Relaxed surfaces of NiMg2F6 (P42/mnm)

Miller indices refer to the conventional cell with roughly a = 4.6 Å, c = 9.2 Å. A slab's termination, or an adsorbate's site, needn't be the most stable one. Unless it was free, the lattice is the bulk crystal's, which may come from another functional.

A (110) slab (72 F, 24 Mg and 12 Ni atoms), relaxed in r2SCAN:
108
Lattice="9.1587 0 0 0 13.1046 0 0 0 23.4651" pbc="T T F"
F 1.514 -0.001 7.189
F 4.579 0 7.193
F 7.645 -0.001 7.189
F 1.514 6.551 7.189
F 4.579 6.552 7.193
F 7.645 6.551 7.189
Mg 3.054 0 8.321
Mg 6.105 0 8.321
F 3.041 2.039 8.347
F 6.118 2.039 8.347
F 0 2.054 8.345
F 0 4.497 8.344
F 3.041 4.512 8.347
F 6.117 4.512 8.347
Mg 3.054 6.552 8.321
Mg 6.105 6.552 8.321
F 0 8.607 8.345
F 3.041 8.592 8.347
F 6.118 8.592 8.347
F 0 11.05 8.344
F 3.041 11.065 8.347
F 6.117 11.065 8.347
Ni 0 0 8.379
Ni 0 6.552 8.379
Mg 1.525 3.276 8.534
Ni 4.579 3.276 8.492
Mg 7.634 3.276 8.534
Mg 1.525 9.828 8.534
Ni 4.579 9.828 8.492
Mg 7.634 9.828 8.534
F 1.569 0 9.749
F 4.579 0 9.734
F 7.59 0 9.749
F 1.569 6.552 9.749
F 4.579 6.552 9.734
F 7.59 6.552 9.749
F 1.545 3.277 10.449
F 4.579 3.277 10.447
F 7.614 3.277 10.449
F 1.545 9.829 10.449
F 4.579 9.829 10.447
F 7.614 9.829 10.449
Mg 1.54 0 11.733
Ni 4.579 0 11.733
Mg 7.619 0 11.733
F 0 1.291 11.732
F 3.042 1.316 11.732
F 6.116 1.316 11.732
Ni 0 3.276 11.732
Mg 3.058 3.276 11.732
Mg 6.101 3.276 11.732
F 3.042 5.237 11.734
F 6.116 5.237 11.734
F 0 5.262 11.734
Mg 1.54 6.553 11.733
Ni 4.579 6.553 11.733
Mg 7.619 6.553 11.733
F 0 7.843 11.732
F 3.042 7.868 11.732
F 6.116 7.868 11.732
Ni 0 9.829 11.732
Mg 3.058 9.829 11.732
Mg 6.101 9.829 11.732
F 0 11.814 11.734
F 3.042 11.789 11.734
F 6.116 11.789 11.734
F 1.545 3.276 13.015
F 4.579 3.276 13.017
F 7.614 3.276 13.015
F 1.545 9.828 13.015
F 4.579 9.828 13.017
F 7.614 9.828 13.015
F 1.568 0.002 13.717
F 4.579 0.001 13.732
F 7.59 0.002 13.717
F 1.568 6.554 13.717
F 4.579 6.553 13.732
F 7.59 6.554 13.717
Mg 1.524 3.276 14.93
Mg 7.634 3.276 14.93
Mg 1.524 9.828 14.93
Mg 7.634 9.828 14.93
Ni 4.579 3.276 14.972
Ni 4.579 9.829 14.972
Ni 0 0 15.087
Mg 3.054 0 15.145
Mg 6.105 0 15.145
F 3.041 2.04 15.118
F 6.118 2.04 15.118
F 0 2.055 15.121
F 0 4.498 15.119
F 3.041 4.513 15.117
F 6.118 4.513 15.117
Ni 0 6.552 15.087
Mg 3.054 6.552 15.145
Mg 6.105 6.552 15.145
F 0 8.607 15.121
F 3.041 8.592 15.118
F 6.118 8.592 15.118
F 0 11.05 15.119
F 3.041 11.065 15.117
F 6.118 11.065 15.117
F 1.514 6.551 16.278
F 4.579 6.55 16.273
F 7.645 6.551 16.278
F 1.514 13.103 16.278
F 4.579 13.103 16.273
F 7.645 13.103 16.278

A (110) slab with CO added as an adsorbate (1 C, 72 F, 24 Mg, 12 Ni and 1 O atoms), relaxed in r2SCAN with the first 66 atoms held:
110
Lattice="9.1587 0 0 0 13.1046 0 0 0 23.4651" pbc="T T F"
F 1.514 -0.001 5.939
F 4.579 0 5.943
F 7.645 -0.001 5.939
F 1.514 6.551 5.939
F 4.579 6.552 5.943
F 7.645 6.551 5.939
Ni 0 0 7.129
Mg 3.054 0 7.071
Mg 6.105 0 7.071
F 3.041 2.039 7.097
F 6.118 2.039 7.097
F 0 2.054 7.095
F 0 4.497 7.094
F 3.041 4.512 7.097
F 6.117 4.512 7.097
Ni 0 6.552 7.129
Mg 3.054 6.552 7.071
Mg 6.105 6.552 7.071
F 0 8.607 7.095
F 3.041 8.592 7.097
F 6.118 8.592 7.097
F 0 11.05 7.094
F 3.041 11.065 7.097
F 6.117 11.065 7.097
Ni 4.579 3.276 7.242
Ni 4.579 9.828 7.242
Mg 1.525 3.276 7.284
Mg 7.634 3.276 7.284
Mg 1.525 9.828 7.284
Mg 7.634 9.828 7.284
F 1.569 0 8.499
F 4.579 0 8.484
F 7.59 0 8.499
F 1.569 6.552 8.499
F 4.579 6.552 8.484
F 7.59 6.552 8.499
F 1.545 3.277 9.199
F 4.579 3.277 9.197
F 7.614 3.277 9.199
F 1.545 9.829 9.199
F 4.579 9.829 9.197
F 7.614 9.829 9.199
Mg 1.54 0 10.483
Ni 4.579 0 10.483
Mg 7.619 0 10.483
F 0 1.291 10.482
F 3.042 1.316 10.482
F 6.116 1.316 10.482
Ni 0 3.276 10.482
Mg 3.058 3.276 10.482
Mg 6.101 3.276 10.482
F 3.042 5.237 10.484
F 6.116 5.237 10.484
F 0 5.262 10.484
Mg 1.54 6.553 10.483
Ni 4.579 6.553 10.483
Mg 7.619 6.553 10.483
F 0 7.843 10.482
F 3.042 7.868 10.482
F 6.116 7.868 10.482
Ni 0 9.829 10.482
Mg 3.058 9.829 10.482
Mg 6.101 9.829 10.482
F 0 11.814 10.484
F 3.042 11.789 10.484
F 6.116 11.789 10.484
F 1.534 9.828 11.741
F 7.625 9.828 11.741
F 1.546 3.276 11.77
F 4.579 3.276 11.771
F 7.613 3.276 11.77
F 4.579 9.828 11.813
F 1.558 0.028 12.466
F 4.58 0.035 12.482
F 7.601 0.028 12.466
F 1.559 6.531 12.466
F 4.579 6.524 12.482
F 7.6 6.531 12.466
Mg 1.514 9.83 13.64
Mg 7.646 9.83 13.639
Mg 1.526 3.278 13.685
Ni 4.579 3.279 13.725
Mg 7.633 3.278 13.684
Ni 0 0.007 13.842
Ni 0 6.55 13.841
F 2.997 8.579 13.803
F 6.163 8.579 13.801
Ni 4.581 9.834 13.839
F 2.994 11.085 13.795
F 6.166 11.085 13.792
F 3.046 2.041 13.889
F 6.113 2.041 13.889
F 0 2.059 13.886
F 0 4.497 13.883
F 3.045 4.517 13.885
F 6.114 4.517 13.884
Mg 3.05 6.561 13.88
Mg 6.109 6.561 13.879
F 0.001 8.605 13.857
F 0 11.056 13.855
Mg 3.049 13.102 13.878
Mg 6.11 13.102 13.878
F 1.519 0.002 15.033
F 7.64 0.001 15.033
F 1.518 6.553 15.032
F 4.58 6.636 15.02
F 7.64 6.555 15.032
F 4.579 13.019 15.019
C 4.584 9.856 15.825
O 4.582 9.878 16.945

A (110) slab with CO added as an adsorbate (1 C, 72 F, 24 Mg, 12 Ni and 1 O atoms), relaxed in r2SCAN with the first 66 atoms held:
110
Lattice="9.1587 0 0 0 13.1046 0 0 0 23.4651" pbc="T T F"
F 1.514 -0.001 5.939
F 4.579 0 5.943
F 7.645 -0.001 5.939
F 1.514 6.551 5.939
F 4.579 6.552 5.943
F 7.645 6.551 5.939
Ni 0 0 7.129
Mg 3.054 0 7.071
Mg 6.105 0 7.071
F 3.041 2.039 7.097
F 6.118 2.039 7.097
F 0 2.054 7.095
F 0 4.497 7.094
F 3.041 4.512 7.097
F 6.117 4.512 7.097
Ni 0 6.552 7.129
Mg 3.054 6.552 7.071
Mg 6.105 6.552 7.071
F 0 8.607 7.095
F 3.041 8.592 7.097
F 6.118 8.592 7.097
F 0 11.05 7.094
F 3.041 11.065 7.097
F 6.117 11.065 7.097
Ni 4.579 3.276 7.242
Ni 4.579 9.828 7.242
Mg 1.525 3.276 7.284
Mg 7.634 3.276 7.284
Mg 1.525 9.828 7.284
Mg 7.634 9.828 7.284
F 1.569 0 8.499
F 4.579 0 8.484
F 7.59 0 8.499
F 1.569 6.552 8.499
F 4.579 6.552 8.484
F 7.59 6.552 8.499
F 1.545 3.277 9.199
F 4.579 3.277 9.197
F 7.614 3.277 9.199
F 1.545 9.829 9.199
F 4.579 9.829 9.197
F 7.614 9.829 9.199
Mg 1.54 0 10.483
Ni 4.579 0 10.483
Mg 7.619 0 10.483
F 0 1.291 10.482
F 3.042 1.316 10.482
F 6.116 1.316 10.482
Ni 0 3.276 10.482
Mg 3.058 3.276 10.482
Mg 6.101 3.276 10.482
F 3.042 5.237 10.484
F 6.116 5.237 10.484
F 0 5.262 10.484
Mg 1.54 6.553 10.483
Ni 4.579 6.553 10.483
Mg 7.619 6.553 10.483
F 0 7.843 10.482
F 3.042 7.868 10.482
F 6.116 7.868 10.482
Ni 0 9.829 10.482
Mg 3.058 9.829 10.482
Mg 6.101 9.829 10.482
F 0 11.814 10.484
F 3.042 11.789 10.484
F 6.116 11.789 10.484
F 7.606 9.822 11.748
F 1.544 3.274 11.767
F 4.579 3.273 11.772
F 7.616 3.273 11.769
F 1.54 9.825 11.783
F 4.588 9.823 11.751
F 1.565 0.031 12.467
F 4.587 0.023 12.481
F 7.589 0.026 12.468
F 1.566 6.537 12.468
F 4.584 6.543 12.482
F 7.59 6.543 12.468
Mg 1.525 3.281 13.679
Ni 4.579 3.275 13.727
Mg 7.638 3.274 13.684
Mg 1.526 9.838 13.743
Ni 4.588 9.827 13.696
Mg 7.631 9.824 13.651
Ni 0 6.558 13.835
F 3.063 8.587 13.833
F 9.139 8.602 13.847
F 3.075 11.08 13.789
F 9.126 11.065 13.803
Ni 9.157 13.101 13.83
Mg 6.107 0 13.895
F 3.035 2.039 13.888
F 6.119 2.041 13.884
F 0.008 2.054 13.896
F 0.002 4.499 13.877
F 3.041 4.514 13.873
F 6.12 4.51 13.871
Mg 6.106 6.55 13.894
Mg 3.056 6.559 13.885
F 6.121 8.588 13.863
F 6.123 11.067 13.851
Mg 3.058 13.102 13.877
F 1.518 6.586 15.03
F 4.578 6.551 15.025
F 7.646 6.551 15.032
F 1.52 13.024 15.027
F 4.576 13.094 15.024
F 7.648 13.094 15.033
C 1.541 10.048 16.136
O 1.545 10.198 17.246
